Relaxed surfaces of LaFeTeO6 (P-31c)

Miller indices refer to the conventional cell with roughly a = 5.3 Å, c = 10.4 Å. A slab's termination, or an adsorbate's site, needn't be the most stable one. Unless it was free, the lattice is the bulk crystal's, which may come from another functional.

A (0001) slab with CO added as an adsorbate (1 C, 4 Fe, 4 La, 25 O and 4 Te atoms), relaxed in r2SCAN+U with the first 11 atoms held:
38
Lattice="5.22 0 0 0 9.0414 0 0 0 26.0258" pbc="T T F"
La 0.147 0.347 7.156
O 1.285 2.438 7.975
O 1.887 6.283 8.039
O 2.123 8.948 8.038
O 4.024 1.81 8.091
O 4.636 4.498 8.072
O 4.417 7.544 8.096
Fe 0.221 5.966 9.009
Te 5.104 3.05 9.165
Te 2.778 7.493 9.166
Fe 2.48 1.553 9.339
O 0.691 1.593 10.24
O 0.774 4.368 10.233
O 3.515 2.988 10.263
O 3.806 6.314 10.261
O 1.237 7.273 10.301
O 3.3 9.007 10.258
La 2.594 4.778 11.742
La 0.007 8.786 11.778
O 4.3 1.538 13.247
O 1.379 6.278 13.239
O 1.832 0.14 13.284
O 1.894 2.918 13.263
O 4.517 4.567 13.267
O 4.035 7.261 13.279
Fe 0.112 2.975 14.178
Te 2.709 1.473 14.34
Te 5.052 6.072 14.371
Fe 2.395 7.594 14.525
O 3.779 2.718 15.415
O 3.422 6.033 15.444
O 3.181 0.04 15.454
O 1.298 2.065 15.529
O 0.478 4.604 15.486
O 0.735 7.273 15.5
La 2.453 4.175 16.389
C 2.192 1.694 18.09
O 1.991 0.642 18.432

A (0001) slab with H2O added as an adsorbate (4 Fe, 2 H, 4 La, 25 O and 4 Te atoms), relaxed in r2SCAN+U with the first 11 atoms held:
39
Lattice="5.22 0 0 0 9.0414 0 0 0 26.0258" pbc="T T F"
La 0.147 0.347 7.156
O 1.285 2.438 7.975
O 1.887 6.283 8.039
O 2.123 8.948 8.038
O 4.024 1.81 8.091
O 4.636 4.498 8.072
O 4.417 7.544 8.096
Fe 0.221 5.966 9.009
Te 5.104 3.05 9.165
Te 2.778 7.493 9.166
Fe 2.48 1.553 9.339
O 0.704 1.613 10.242
O 0.773 4.369 10.234
O 3.528 2.962 10.271
O 3.779 6.296 10.267
O 1.215 7.31 10.29
O 3.308 9.011 10.254
La 2.623 4.672 11.752
La 0.032 8.896 11.787
O 1.678 2.782 13.133
O 4.144 1.612 13.202
O 4.604 4.694 13.265
O 1.911 9.03 13.306
O 1.695 6.171 13.375
O 4.416 7.409 13.478
Fe 5.188 2.963 14.181
Te 2.558 1.499 14.314
Te 0.109 6.046 14.441
Fe 2.695 7.631 14.598
O 3.446 2.953 15.285
O 0.986 1.759 15.375
O 3.217 0.194 15.505
O 0.56 4.439 15.475
O 3.8 6.213 15.605
O 1.207 6.943 15.724
La 2.518 4.592 16.508
H 1.282 2.098 16.808
O 1.62 2.477 17.716
H 2.175 1.761 18.04

A (0001) slab with H2O added as an adsorbate (4 Fe, 2 H, 4 La, 25 O and 4 Te atoms), relaxed in r2SCAN+U with the first 11 atoms held:
39
Lattice="5.22 0 0 0 9.0414 0 0 0 26.0258" pbc="T T F"
La 0.147 0.347 7.156
O 1.285 2.438 7.975
O 1.887 6.283 8.039
O 2.123 8.948 8.038
O 4.024 1.81 8.091
O 4.636 4.498 8.072
O 4.417 7.544 8.096
Fe 0.221 5.966 9.009
Te 5.104 3.05 9.165
Te 2.778 7.493 9.166
Fe 2.48 1.553 9.339
O 0.701 1.608 10.244
O 0.774 4.368 10.234
O 3.52 2.975 10.267
O 3.789 6.304 10.264
O 1.226 7.29 10.293
O 3.301 9.009 10.256
La 2.61 4.728 11.758
La 0.028 8.833 11.769
O 4.249 1.624 13.2
O 1.886 0.084 13.272
O 1.75 2.851 13.299
O 4.558 4.644 13.264
O 1.549 6.219 13.299
O 4.251 7.328 13.339
Fe 5.208 3.05 14.221
Te 2.683 1.486 14.3
Te 5.213 6.075 14.429
Fe 2.579 7.589 14.524
O 3.276 0.116 15.425
O 3.55 2.817 15.375
O 1.05 1.754 15.493
O 0.542 4.536 15.489
O 3.626 6.177 15.51
O 0.965 7.225 15.566
H 0.629 0.922 15.769
La 2.567 4.495 16.726
O 2.693 4.379 18.853
H 2.789 4.346 19.805

A (0001) slab (4 Fe, 4 La, 24 O and 4 Te atoms), relaxed in r2SCAN+U with the first 11 atoms held:
36
Lattice="5.22 0 0 0 9.0414 0 0 0 26.0258" pbc="T T F"
La 0.147 0.347 7.156
O 1.285 2.438 7.975
O 1.887 6.283 8.039
O 2.123 8.948 8.038
O 4.024 1.81 8.091
O 4.636 4.498 8.072
O 4.417 7.544 8.096
Fe 0.221 5.966 9.009
Te 5.104 3.05 9.165
Te 2.778 7.493 9.166
Fe 2.48 1.553 9.339
O 0.691 1.594 10.242
O 0.775 4.368 10.233
O 3.515 2.988 10.264
O 3.804 6.312 10.259
O 1.235 7.277 10.3
O 3.301 9.006 10.259
La 2.593 4.777 11.742
La 0.009 8.787 11.78
O 1.365 6.289 13.223
O 1.827 0.155 13.291
O 4.305 1.536 13.259
O 1.909 2.928 13.282
O 4.52 4.558 13.264
O 4.017 7.254 13.264
Fe 0.122 2.97 14.184
Te 2.718 1.473 14.359
Te 5.043 6.073 14.356
Fe 2.381 7.599 14.514
O 3.799 2.712 15.432
O 3.405 6.022 15.427
O 3.184 0.025 15.451
O 1.317 2.088 15.549
O 0.476 4.617 15.485
O 0.716 7.28 15.484
La 2.454 4.177 16.364
